Relaxed surfaces of Zr2MoO6 (P-1)

Miller indices refer to the conventional cell with roughly a = 3.4 Å, b = 4.1 Å, c = 8.1 Å, alpha = 75.6°, beta = 78.7°, gamma = 89.8°. A slab's termination, or an adsorbate's site, needn't be the most stable one. Unless it was free, the lattice is the bulk crystal's, which may come from another functional.

A (01-1) slab with H added as an adsorbate (1 H, 6 Mo, 36 O and 12 Zr atoms, net moment 11 μB), relaxed in r2SCAN+U with the first 18 atoms held:
55
Lattice="6.665 0 0 -1.5727 9.6594 0 0 0 23.7975" pbc="T T F"
O 0.248 7.094 6.051
O 3.319 7.088 6.069
O 5.073 2.522 6.746
O 1.741 2.542 6.752
Mo 1.777 7.145 6.988
O 1.809 9.353 7.04
O -1.511 9.348 7.126
O 5.079 5.014 7.239
O 1.747 5.057 7.207
Mo 5.118 7.183 7.231
Zr 0.064 3.735 7.499
Zr 3.413 3.741 7.496
Zr 1.731 0.742 7.737
Zr 5.05 0.726 7.742
O 0.233 7.492 8.501
O 3.366 7.507 8.509
O 0.064 1.901 8.619
O 3.408 1.891 8.617
O 0.054 4.424 9.42
O 3.384 4.426 9.413
O 1.743 0.208 9.802
O 5.069 0.214 9.81
O 5.15 6.562 10.437
O 1.817 6.55 10.524
Zr 0.157 7.821 10.498
Zr 3.476 7.826 10.504
Mo 1.785 4.578 10.654
Mo 5.117 4.576 10.651
Zr 0.089 1.319 10.782
Zr 3.41 1.338 10.814
O 1.752 2.594 10.796
O 5.08 2.585 10.863
O 5.161 8.935 11.482
O 1.826 8.954 11.497
O 0.182 4.717 11.882
O 3.522 4.73 11.871
O 0.161 7.257 12.682
O 3.504 7.259 12.682
O 0.171 1.62 12.784
O 3.34 1.655 12.842
Zr 1.838 8.416 13.567
Zr 5.178 8.423 13.566
Zr 0.169 5.415 13.804
Zr 3.502 5.421 13.803
O 5.158 4.155 14.048
Mo 5.131 1.991 14.08
O 1.844 4.152 14.069
Mo 1.715 1.99 14.228
O 3.506 9.47 14.216
O 0.185 9.45 14.267
O 1.829 6.645 14.572
O 5.164 6.649 14.575
O 0.243 2.157 15.247
O 3.428 2.188 15.421
H 3.475 1.556 16.146

A (01-1) slab with H added as an adsorbate (1 H, 6 Mo, 36 O and 12 Zr atoms, net moment 13 μB), relaxed in r2SCAN+U with the first 18 atoms held:
55
Lattice="6.665 0 0 -1.5727 9.6594 0 0 0 23.7975" pbc="T T F"
O 0.248 7.094 6.051
O 3.319 7.088 6.069
O 5.073 2.522 6.746
O 1.741 2.542 6.752
Mo 1.777 7.145 6.988
O 1.809 9.353 7.04
O -1.511 9.348 7.126
O 5.079 5.014 7.239
O 1.747 5.057 7.207
Mo 5.118 7.183 7.231
Zr 0.064 3.735 7.499
Zr 3.413 3.741 7.496
Zr 1.731 0.742 7.737
Zr 5.05 0.726 7.742
O 0.233 7.492 8.501
O 3.366 7.507 8.509
O 0.064 1.901 8.619
O 3.408 1.891 8.617
O 0.021 4.412 9.437
O 3.453 4.418 9.377
O 1.705 0.193 9.791
O 5.089 0.214 9.802
O 1.799 6.633 10.541
O 5.133 6.578 10.506
Zr 0.152 7.808 10.493
Zr 3.453 7.817 10.488
Mo 5.109 4.576 10.645
Zr 3.399 1.344 10.747
Mo 1.773 4.583 10.658
Zr 0.094 1.336 10.816
O 1.763 2.519 10.872
O 5.065 2.577 10.934
O 1.81 8.987 11.429
O 5.144 8.964 11.548
O 3.513 4.754 11.912
O 0.081 4.766 11.959
O 3.382 7.343 12.78
O 0.235 7.367 12.807
O 3.364 1.367 12.898
O 0.187 1.663 12.883
Zr 1.807 8.787 13.477
Zr 5.152 8.448 13.588
Zr 0.088 5.437 13.791
Zr 3.486 5.453 13.782
Mo 5.099 2.001 14.128
O 5.097 4.183 14.095
O 1.788 4.246 14.165
O 3.542 9.522 14.317
Mo 1.7 2.039 14.363
O 0.093 9.559 14.386
O 5.119 6.654 14.568
O 1.81 6.828 14.798
O 3.258 2.157 15.241
O 0.2 2.238 15.324
H 1.821 6.877 15.76

A (01-1) slab with H added as an adsorbate (1 H, 6 Mo, 36 O and 12 Zr atoms, net moment 13 μB), relaxed in r2SCAN+U with the first 18 atoms held:
55
Lattice="6.665 0 0 -1.5727 9.6594 0 0 0 23.7975" pbc="T T F"
O 0.248 7.094 6.051
O 3.319 7.088 6.069
O 5.073 2.522 6.746
O 1.741 2.542 6.752
Mo 1.777 7.145 6.988
O 1.809 9.353 7.04
O -1.511 9.348 7.126
O 5.079 5.014 7.239
O 1.747 5.057 7.207
Mo 5.118 7.183 7.231
Zr 0.064 3.735 7.499
Zr 3.413 3.741 7.496
Zr 1.731 0.742 7.737
Zr 5.05 0.726 7.742
O 0.233 7.492 8.501
O 3.366 7.507 8.509
O 0.064 1.901 8.619
O 3.408 1.891 8.617
O 0.129 4.428 9.375
O 3.361 4.415 9.421
O 1.708 0.207 9.792
O 5.087 0.197 9.797
O 1.801 6.561 10.533
O 5.136 6.644 10.502
Zr 0.139 7.813 10.481
Zr 3.471 7.813 10.495
Mo 1.778 4.585 10.641
Mo 5.108 4.571 10.656
Zr 3.411 1.331 10.755
Zr 0.082 1.35 10.803
O 1.768 2.588 10.863
O 5.059 2.502 10.953
O 1.811 8.967 11.425
O 5.146 8.984 11.553
O 0.173 4.75 11.912
O 3.415 4.738 11.962
O 0.236 7.348 12.786
O 3.377 7.348 12.784
O 3.339 1.35 12.894
O 0.215 1.683 12.875
Zr 1.808 8.777 13.473
Zr 5.149 8.438 13.585
Zr 0.092 5.434 13.78
Zr 3.475 5.44 13.783
O 5.12 4.179 14.047
Mo 5.104 1.997 14.107
O 1.762 4.249 14.21
O 3.543 9.525 14.305
Mo 1.698 2.028 14.366
O 0.089 9.546 14.388
O 5.132 6.647 14.564
O 1.792 6.835 14.796
O 3.266 2.164 15.226
O 0.193 2.218 15.322
H 1.789 6.881 15.758

A (01-1) slab with H added as an adsorbate (1 H, 6 Mo, 36 O and 12 Zr atoms, net moment 13 μB), relaxed in r2SCAN+U with the first 18 atoms held:
55
Lattice="6.665 0 0 -1.5727 9.6594 0 0 0 23.7975" pbc="T T F"
O 0.248 7.094 6.051
O 3.319 7.088 6.069
O 5.073 2.522 6.746
O 1.741 2.542 6.752
Mo 1.777 7.145 6.988
O 1.809 9.353 7.04
O -1.511 9.348 7.126
O 5.079 5.014 7.239
O 1.747 5.057 7.207
Mo 5.118 7.183 7.231
Zr 0.064 3.735 7.499
Zr 3.413 3.741 7.496
Zr 1.731 0.742 7.737
Zr 5.05 0.726 7.742
O 0.233 7.492 8.501
O 3.366 7.507 8.509
O 0.064 1.901 8.619
O 3.408 1.891 8.617
O 0.142 4.418 9.393
O 3.352 4.405 9.442
O 1.719 0.212 9.791
O 5.073 0.204 9.794
O 5.137 6.633 10.461
Zr 0.136 7.817 10.467
Zr 3.473 7.816 10.485
O 1.799 6.542 10.551
Mo 1.783 4.572 10.67
Mo 5.112 4.57 10.666
Zr 0.076 1.343 10.8
Zr 3.409 1.32 10.79
O 1.757 2.577 10.902
O 5.062 2.499 10.977
O 1.813 8.952 11.439
O 5.14 8.983 11.502
O 0.152 4.735 11.964
O 3.452 4.721 12.017
O 0.165 7.358 12.693
O 3.454 7.351 12.701
O 3.336 1.356 12.915
O 0.188 1.545 12.904
Zr 5.164 8.47 13.532
Zr 1.793 8.621 13.492
Zr 0.2 5.534 13.785
Zr 3.398 5.544 13.789
Mo 5.089 1.836 14.142
O 1.758 4.123 14.187
O 5.112 4.059 14.346
O 3.513 9.415 14.324
Mo 1.719 2.005 14.383
O 0.116 9.457 14.383
O 5.145 6.582 14.503
O 1.789 6.682 14.515
O 0.195 2.1 15.337
O 3.27 2.06 15.287
H 5.149 4.055 15.315

A (01-1) slab with H added as an adsorbate (1 H, 6 Mo, 36 O and 12 Zr atoms, net moment 13 μB), relaxed in r2SCAN+U with the first 18 atoms held:
55
Lattice="6.665 0 0 -1.5727 9.6594 0 0 0 23.7975" pbc="T T F"
O 0.248 7.094 6.051
O 3.319 7.088 6.069
O 5.073 2.522 6.746
O 1.741 2.542 6.752
Mo 1.777 7.145 6.988
O 1.809 9.353 7.04
O -1.511 9.348 7.126
O 5.079 5.014 7.239
O 1.747 5.057 7.207
Mo 5.118 7.183 7.231
Zr 0.064 3.735 7.499
Zr 3.413 3.741 7.496
Zr 1.731 0.742 7.737
Zr 5.05 0.726 7.742
O 0.233 7.492 8.501
O 3.366 7.507 8.509
O 0.064 1.901 8.619
O 3.408 1.891 8.617
O 0.13 4.429 9.374
O 3.359 4.417 9.429
O 1.76 0.206 9.792
O 5.04 0.201 9.797
O 5.142 6.64 10.439
Zr 0.147 7.813 10.478
Zr 3.479 7.815 10.495
Mo 1.783 4.578 10.643
O 1.809 6.571 10.595
Zr 0.067 1.34 10.742
Mo 5.113 4.582 10.652
Zr 3.401 1.341 10.822
O 1.718 2.586 10.857
O 5.081 2.509 10.957
O 5.152 8.981 11.419
O 1.824 8.973 11.552
O 0.183 4.745 11.917
O 3.427 4.747 11.959
O 3.598 7.348 12.789
O 0.063 7.351 12.782
O 0.154 1.358 12.889
O 3.292 1.674 12.881
Zr 5.183 8.79 13.467
Zr 1.834 8.43 13.585
Zr 0.178 5.432 13.783
Zr 3.462 5.437 13.782
Mo 5.084 2.014 14.118
O 1.795 4.141 14.121
O 5.158 4.266 14.15
O 3.444 9.543 14.285
Mo 1.826 2.026 14.367
O 0.243 9.524 14.391
O 1.819 6.631 14.557
O 5.159 6.827 14.796
O 0.253 2.146 15.232
O 3.333 2.196 15.333
H 5.175 6.867 15.758

A (01-1) slab with H added as an adsorbate (1 H, 6 Mo, 36 O and 12 Zr atoms, net moment 13 μB), relaxed in r2SCAN+U with the first 18 atoms held:
55
Lattice="6.665 0 0 -1.5727 9.6594 0 0 0 23.7975" pbc="T T F"
O 0.248 7.094 6.051
O 3.319 7.088 6.069
O 5.073 2.522 6.746
O 1.741 2.542 6.752
Mo 1.777 7.145 6.988
O 1.809 9.353 7.04
O -1.511 9.348 7.126
O 5.079 5.014 7.239
O 1.747 5.057 7.207
Mo 5.118 7.183 7.231
Zr 0.064 3.735 7.499
Zr 3.413 3.741 7.496
Zr 1.731 0.742 7.737
Zr 5.05 0.726 7.742
O 0.233 7.492 8.501
O 3.366 7.507 8.509
O 0.064 1.901 8.619
O 3.408 1.891 8.617
O 0.061 4.428 9.414
O 3.38 4.431 9.411
O 1.745 0.206 9.809
O 5.068 0.208 9.815
O 5.15 6.56 10.434
O 1.815 6.546 10.523
Zr 0.159 7.818 10.497
Zr 3.475 7.82 10.501
Mo 1.786 4.571 10.648
Mo 5.118 4.572 10.638
Zr 0.084 1.316 10.786
Zr 3.415 1.337 10.835
O 1.751 2.59 10.814
O 5.079 2.591 10.827
O 1.829 8.943 11.51
O 5.16 8.928 11.489
O 0.174 4.708 11.872
O 3.529 4.714 11.868
O 0.163 7.233 12.681
O 3.504 7.229 12.68
O 0.107 1.643 12.777
O 3.398 1.659 12.847
Zr 1.845 8.382 13.564
Zr 5.173 8.393 13.557
Zr 0.161 5.39 13.789
Zr 3.51 5.381 13.797
O 1.834 4.075 14.016
Mo 5.156 1.943 14.149
O 5.169 4.124 14.066
Mo 1.701 1.978 14.161
O 3.508 9.416 14.226
O 0.186 9.46 14.194
O 1.831 6.585 14.56
O 5.164 6.614 14.56
O 0.212 2.02 15.277
O 3.419 2.155 15.408
H 3.397 1.841 16.314

A (01-1) slab (6 Mo, 36 O and 12 Zr atoms, net moment 12 μB), relaxed in r2SCAN+U with the first 18 atoms held:
54
Lattice="6.665 0 0 -1.5727 9.6594 0 0 0 23.7975" pbc="T T F"
O 0.248 7.094 6.051
O 3.319 7.088 6.069
O 5.073 2.522 6.746
O 1.741 2.542 6.752
Mo 1.777 7.145 6.988
O 1.809 9.353 7.04
O -1.511 9.348 7.126
O 5.079 5.014 7.239
O 1.747 5.057 7.207
Mo 5.118 7.183 7.231
Zr 0.064 3.735 7.499
Zr 3.413 3.741 7.496
Zr 1.731 0.742 7.737
Zr 5.05 0.726 7.742
O 0.233 7.492 8.501
O 3.366 7.507 8.509
O 0.064 1.901 8.619
O 3.408 1.891 8.617
O 0.051 4.428 9.421
O 3.386 4.43 9.413
O 1.74 0.201 9.803
O 5.072 0.208 9.813
O 5.147 6.556 10.442
O 1.815 6.543 10.523
Zr 0.156 7.814 10.498
Zr 3.473 7.818 10.503
Mo 1.783 4.569 10.65
Mo 5.116 4.568 10.651
Zr 0.094 1.319 10.798
Zr 3.411 1.324 10.804
O 1.752 2.595 10.776
O 5.086 2.583 10.858
O 1.824 8.935 11.499
O 5.16 8.93 11.491
O 0.181 4.706 11.889
O 3.516 4.711 11.88
O 0.158 7.243 12.685
O 3.501 7.235 12.684
O 0.207 1.638 12.792
O 3.342 1.651 12.794
Zr 1.835 8.394 13.564
Zr 5.179 8.406 13.56
Zr 0.152 5.395 13.805
Zr 3.501 5.398 13.804
Mo 5.111 1.955 14.068
O 1.82 4.079 14.096
O 5.151 4.12 14.063
O 3.505 9.448 14.172
Mo 1.783 1.99 14.31
O 0.183 9.444 14.257
O 1.824 6.592 14.55
O 5.158 6.612 14.557
O 0.246 2.05 15.234
O 3.316 2.032 15.24
